Relaxed structures from a DFT study of AlMe2Cl adsorbed on fluorinated bixbyite Y2O3(111), with 3.1 bridging F per nm²

They can include metastable forms and reference structures, such as a clean host or a free molecule. Learned potentials proposed many of the starting structures, and made any amorphous part.

A slab (AlC2ClF12H6O66Y48), relaxed in r2SCAN+rVV10 with the first 43 atoms held:
136
Lattice="14.9658 0 0 -7.4829 12.9608 0 0 0 30" pbc="T T F"
F 4.047 0.017 5.001
F 12.923 3.493 5
F 5.474 9.456 5.006
F 0.049 6.609 5.212
F -1.782 9.61 5.212
F 1.732 9.696 5.212
O 3.622 6.319 5.573
O -3.82 6.661 5.574
O 0.197 12.935 5.573
O 10.936 0.109 5.799
O 9.258 3.16 5.781
O 2.113 3.43 5.799
O 5.593 3.358 5.781
O 7.597 6.435 5.781
O 9.4 9.412 5.8
Y -1.974 5.538 6.064
Y 3.67 8.479 6.064
Y -1.698 11.896 6.064
Y 3.773 2.04 6.223
Y 7.346 2.067 6.154
Y 11.31 2.242 6.223
Y 9.499 5.325 6.154
Y 5.602 5.561 6.154
Y 7.366 8.671 6.223
Y 0 8.637 6.348
Y 1.764 5.469 6.401
Y -3.626 8.694 6.401
Y 1.86 11.75 6.401
Y 0.272 2.369 6.498
Y -5.563 11.536 6.499
Y 5.291 12.004 6.497
O 1.866 0.789 6.745
O 13.347 1.215 6.743
O 7.237 10.947 6.746
O 5.519 0.789 7.097
O 11.52 4.381 7.097
O -0.263 4.499 7.071
O 5.409 7.783 7.095
O 3.713 10.479 7.072
O -3.451 10.934 7.072
O -1.658 7.551 7.281
O 1.77 7.746 7.28
O -0.112 10.617 7.281
O 7.582 2.31 8.303
O 5.693 5.23 8.298
O 9.159 5.392 8.295
O 11.037 1.943 8.461
O 3.648 2.419 8.464
O 7.754 8.581 8.453
O 2.032 5.157 8.618
O -4.044 8.619 8.615
O 1.994 12.157 8.618
O 0.257 2.14 8.721
O -5.739 11.664 8.724
O 5.499 12.102 8.715
Y 2.118 0.928 9.09
Y 13.099 1.363 9.089
Y 7.233 10.654 9.094
Y 5.634 1.342 9.19
Y 10.991 4.208 9.187
Y 5.818 7.408 9.185
Y 0.007 4.327 9.302
Y 7.48 4.317 9.347
Y -3.728 10.774 9.313
Y 3.731 10.794 9.296
Y 9.323 7.3 9.442
Y 9.147 1.23 9.462
Y 3.963 4.431 9.457
Y 1.863 7.298 9.523
Y -2.122 7.683 9.504
Y 0.231 10.954 9.51
O -0.241 6.488 9.894
O 1.969 9.523 9.899
O -1.732 9.898 9.87
O 4.038 0.004 10.018
O 12.943 3.479 9.988
O 5.481 9.457 9.982
O 7.199 0.083 10.206
O 11.294 6.205 10.161
O 3.918 6.69 10.174
O 5.779 3.232 10.365
O 9.28 3.393 10.375
O 7.373 6.325 10.368
O 13.194 0.876 11.318
O 1.666 1.079 11.335
O 7.609 10.983 11.318
O 0.279 4.142 11.527
O 9.429 7.853 11.515
O 3.788 11.133 11.495
O 9.565 0.844 11.568
O 3.44 4.256 11.551
O -3.978 10.649 11.571
O -1.882 7.813 11.819
O 0.202 10.717 11.797
O 1.61 7.468 11.852
Y -0.249 6.268 12.131
Y -1.888 9.967 12.144
Y -1.754 3.168 12.197
Y 2.17 9.671 12.153
Y 5.62 9.852 12.188
Y -3.928 12.904 12.188
Y 7.475 12.951 12.251
Y 3.63 6.423 12.405
Y -3.784 6.592 12.406
Y 0.198 12.944 12.415
Y 11.35 0.145 12.536
Y 9.374 3.082 12.527
Y 5.455 3.331 12.512
Y 7.615 6.577 12.518
Y 1.962 3.1 12.558
Y 9.18 9.694 12.559
O 7.366 2.21 12.837
O -2.104 5.202 12.795
O 4.007 8.562 12.798
O 9.369 5.278 12.877
O 5.687 5.498 12.878
O 3.819 1.947 13.045
O 11.367 2.306 13.047
O 7.277 8.678 13.048
O -1.948 12.181 13.031
F -0.05 2.027 13.386
F 5.755 11.898 13.395
F -5.719 11.989 13.37
F 2.108 11.9 13.484
F 1.952 5.182 13.579
F -4.117 8.554 13.621
Cl -1.094 9.794 14.823
Al -1.786 12.001 14.805
H 0.765 12.796 15.09
H 7.101 1.159 15.376
C 7.245 0.078 15.459
H -4.162 11.272 15.531
H 3.445 0.072 15.553
C -3.491 12.106 15.758
H -0.185 12.81 16.53
H -3.321 12.078 16.839

A slab (AlC2ClF12H6O66Y48), relaxed in r2SCAN+rVV10 with the first 43 atoms held:
136
Lattice="14.9658 0 0 -7.4829 12.9608 0 0 0 30" pbc="T T F"
F 4.047 0.017 5.001
F 12.923 3.493 5
F 5.474 9.456 5.006
F 0.049 6.609 5.212
F -1.782 9.61 5.212
F 1.732 9.696 5.212
O 3.622 6.319 5.573
O -3.82 6.661 5.574
O 0.197 12.935 5.573
O 10.936 0.109 5.799
O 9.258 3.16 5.781
O 2.113 3.43 5.799
O 5.593 3.358 5.781
O 7.597 6.435 5.781
O 9.4 9.412 5.8
Y -1.974 5.538 6.064
Y 3.67 8.479 6.064
Y -1.698 11.896 6.064
Y 3.773 2.04 6.223
Y 7.346 2.067 6.154
Y 11.31 2.242 6.223
Y 9.499 5.325 6.154
Y 5.602 5.561 6.154
Y 7.366 8.671 6.223
Y 0 8.637 6.348
Y 1.764 5.469 6.401
Y -3.626 8.694 6.401
Y 1.86 11.75 6.401
Y 0.272 2.369 6.498
Y -5.563 11.536 6.499
Y 5.291 12.004 6.497
O 1.866 0.789 6.745
O 13.347 1.215 6.743
O 7.237 10.947 6.746
O 5.519 0.789 7.097
O 11.52 4.381 7.097
O -0.263 4.499 7.071
O 5.409 7.783 7.095
O 3.713 10.479 7.072
O -3.451 10.934 7.072
O -1.658 7.551 7.281
O 1.77 7.746 7.28
O -0.112 10.617 7.281
O 7.582 2.31 8.303
O 5.693 5.23 8.298
O 9.159 5.392 8.295
O 11.037 1.943 8.461
O 3.648 2.419 8.464
O 7.754 8.581 8.453
O 2.033 5.157 8.619
O -4.044 8.619 8.615
O 1.994 12.157 8.618
O 0.257 2.14 8.721
O -5.739 11.664 8.724
O 5.5 12.102 8.715
Y 2.118 0.928 9.089
Y 13.099 1.363 9.089
Y 7.233 10.654 9.094
Y 5.634 1.342 9.19
Y 10.991 4.208 9.187
Y 5.818 7.408 9.185
Y 0.007 4.327 9.302
Y 7.48 4.317 9.347
Y -3.727 10.774 9.313
Y 3.731 10.794 9.296
Y 9.323 7.3 9.442
Y 9.147 1.23 9.462
Y 3.963 4.431 9.457
Y 1.863 7.298 9.523
Y -2.122 7.683 9.504
Y 0.232 10.954 9.51
O -0.241 6.488 9.894
O 1.969 9.523 9.899
O -1.732 9.898 9.87
O 4.038 0.004 10.019
O 12.943 3.479 9.989
O 5.481 9.457 9.982
O 7.2 0.083 10.206
O 11.294 6.205 10.161
O 3.918 6.69 10.174
O 5.779 3.232 10.365
O 9.28 3.393 10.375
O 7.373 6.324 10.368
O 13.194 0.876 11.318
O 1.666 1.079 11.336
O 7.609 10.983 11.318
O 0.279 4.142 11.527
O 9.429 7.853 11.515
O 3.789 11.133 11.495
O 9.565 0.844 11.567
O 3.441 4.256 11.551
O -3.978 10.649 11.571
O -1.881 7.813 11.819
O 0.203 10.717 11.797
O 1.61 7.468 11.852
Y -0.249 6.268 12.131
Y -1.887 9.967 12.144
Y -1.754 3.168 12.197
Y 2.171 9.671 12.153
Y 5.62 9.852 12.188
Y -3.929 12.904 12.188
Y 7.475 12.951 12.251
Y 3.63 6.423 12.405
Y -3.784 6.592 12.406
Y 0.2 12.944 12.414
Y 11.35 0.145 12.536
Y 9.374 3.082 12.527
Y 5.455 3.331 12.512
Y 7.614 6.577 12.518
Y 1.962 3.1 12.558
Y 9.18 9.693 12.559
O 7.367 2.209 12.838
O -2.104 5.202 12.795
O 4.007 8.562 12.799
O 9.369 5.278 12.877
O 5.687 5.498 12.878
O 3.819 1.947 13.044
O 11.367 2.306 13.047
O 7.277 8.678 13.048
O -1.947 12.182 13.029
F -0.05 2.027 13.386
F 5.755 11.898 13.395
F -5.721 11.988 13.37
F 2.109 11.901 13.485
F 1.953 5.182 13.58
F -4.116 8.554 13.621
Cl -1.093 9.798 14.823
Al -1.785 12.004 14.802
H 0.763 12.811 15.08
H 7.094 1.163 15.385
C 7.244 0.082 15.457
H -4.173 11.288 15.501
H 3.453 0.085 15.562
C -3.494 12.109 15.751
H -0.176 12.804 16.526
H -3.331 12.056 16.832

A slab (AlC2ClF12H6O66Y48), relaxed in r2SCAN+rVV10 with the first 43 atoms held:
136
Lattice="14.9658 0 0 -7.4829 12.9608 0 0 0 30" pbc="T T F"
F 4.047 0.017 5.001
F 12.923 3.493 5
F 5.474 9.456 5.006
F 0.049 6.609 5.212
F -1.782 9.61 5.212
F 1.732 9.696 5.212
O 3.622 6.319 5.573
O -3.82 6.661 5.574
O 0.197 12.935 5.573
O 10.936 0.109 5.799
O 9.258 3.16 5.781
O 2.113 3.43 5.799
O 5.593 3.358 5.781
O 7.597 6.435 5.781
O 9.4 9.412 5.8
Y -1.974 5.538 6.064
Y 3.67 8.479 6.064
Y -1.698 11.896 6.064
Y 3.773 2.04 6.223
Y 7.346 2.067 6.154
Y 11.31 2.242 6.223
Y 9.499 5.325 6.154
Y 5.602 5.561 6.154
Y 7.366 8.671 6.223
Y 0 8.637 6.348
Y 1.764 5.469 6.401
Y -3.626 8.694 6.401
Y 1.86 11.75 6.401
Y 0.272 2.369 6.498
Y -5.563 11.536 6.499
Y 5.291 12.004 6.497
O 1.866 0.789 6.745
O 13.347 1.215 6.743
O 7.237 10.947 6.746
O 5.519 0.789 7.097
O 11.52 4.381 7.097
O -0.263 4.499 7.071
O 5.409 7.783 7.095
O 3.713 10.479 7.072
O -3.451 10.934 7.072
O -1.658 7.551 7.281
O 1.77 7.746 7.28
O -0.112 10.617 7.281
O 7.606 2.294 8.313
O 5.702 5.228 8.296
O 9.164 5.39 8.301
O 11.036 1.943 8.474
O 3.654 2.422 8.458
O 7.758 8.577 8.454
O 2.036 5.154 8.614
O -4.047 8.611 8.609
O 2.002 12.153 8.63
O 0.246 2.141 8.72
O -5.751 11.671 8.712
O 5.503 12.104 8.721
Y 2.12 0.931 9.094
Y 13.091 1.356 9.104
Y 7.235 10.651 9.089
Y 5.642 1.33 9.19
Y 10.98 4.203 9.189
Y 5.822 7.404 9.183
Y 0.012 4.329 9.284
Y 7.482 4.307 9.348
Y -3.747 10.788 9.294
Y 3.735 10.8 9.299
Y 9.161 1.218 9.518
Y 3.97 4.423 9.453
Y 1.875 7.293 9.517
Y 9.325 7.3 9.451
Y -2.118 7.69 9.501
Y 0.231 10.929 9.51
O -0.236 6.489 9.88
O 1.984 9.518 9.89
O -1.761 9.909 9.867
O 4.037 0.01 9.991
O 12.943 3.48 9.985
O 5.479 9.456 9.977
O 7.231 0.058 10.195
O 11.303 6.206 10.16
O 3.925 6.684 10.169
O 5.78 3.224 10.363
O 9.273 3.391 10.407
O 7.379 6.325 10.367
O 1.644 1.092 11.318
O 7.625 10.973 11.304
O 13.148 0.897 11.377
O 0.271 4.137 11.513
O 3.434 4.252 11.542
O 9.449 7.849 11.538
O -4.048 10.657 11.507
O 3.787 11.136 11.518
O 9.594 0.883 11.663
O 1.617 7.456 11.842
O -1.855 7.813 11.827
O 0.169 10.614 11.796
Y -0.24 6.269 12.111
Y 2.171 9.659 12.14
Y -1.972 10.017 12.11
Y -1.692 3.179 12.158
Y 5.631 9.826 12.185
Y -3.871 12.894 12.197
Y 7.48 12.944 12.248
Y 3.632 6.411 12.4
Y -3.767 6.594 12.383
Y 0.09 12.871 12.407
Y 5.428 3.32 12.514
Y 7.617 6.571 12.516
Y 9.176 9.715 12.542
Y 1.962 3.082 12.553
Y 9.278 3.066 12.574
Y 11.32 0.056 12.65
O 7.306 2.167 12.838
O -2.103 5.192 12.773
O 4.009 8.546 12.795
O -1.943 12.149 12.819
O 9.375 5.281 12.858
O 5.69 5.488 12.874
O 7.289 8.668 13.047
O 3.792 1.96 13.055
O 11.396 2.393 13.212
F 5.82 11.81 13.345
F -0.034 2.025 13.375
F 1.954 11.775 13.441
F -5.702 11.989 13.387
F -3.935 8.695 13.545
F 1.932 5.187 13.561
Al 11.333 2.541 14.996
H 8.644 2.455 15.134
H 9.231 4.124 15.257
Cl 11.466 0.33 15.441
H -1.151 3.126 15.445
C 9.48 3.08 15.479
H -2.167 4.554 15.63
C 12.844 3.477 15.812
H 9.44 2.992 16.571
H 12.858 3.326 16.896
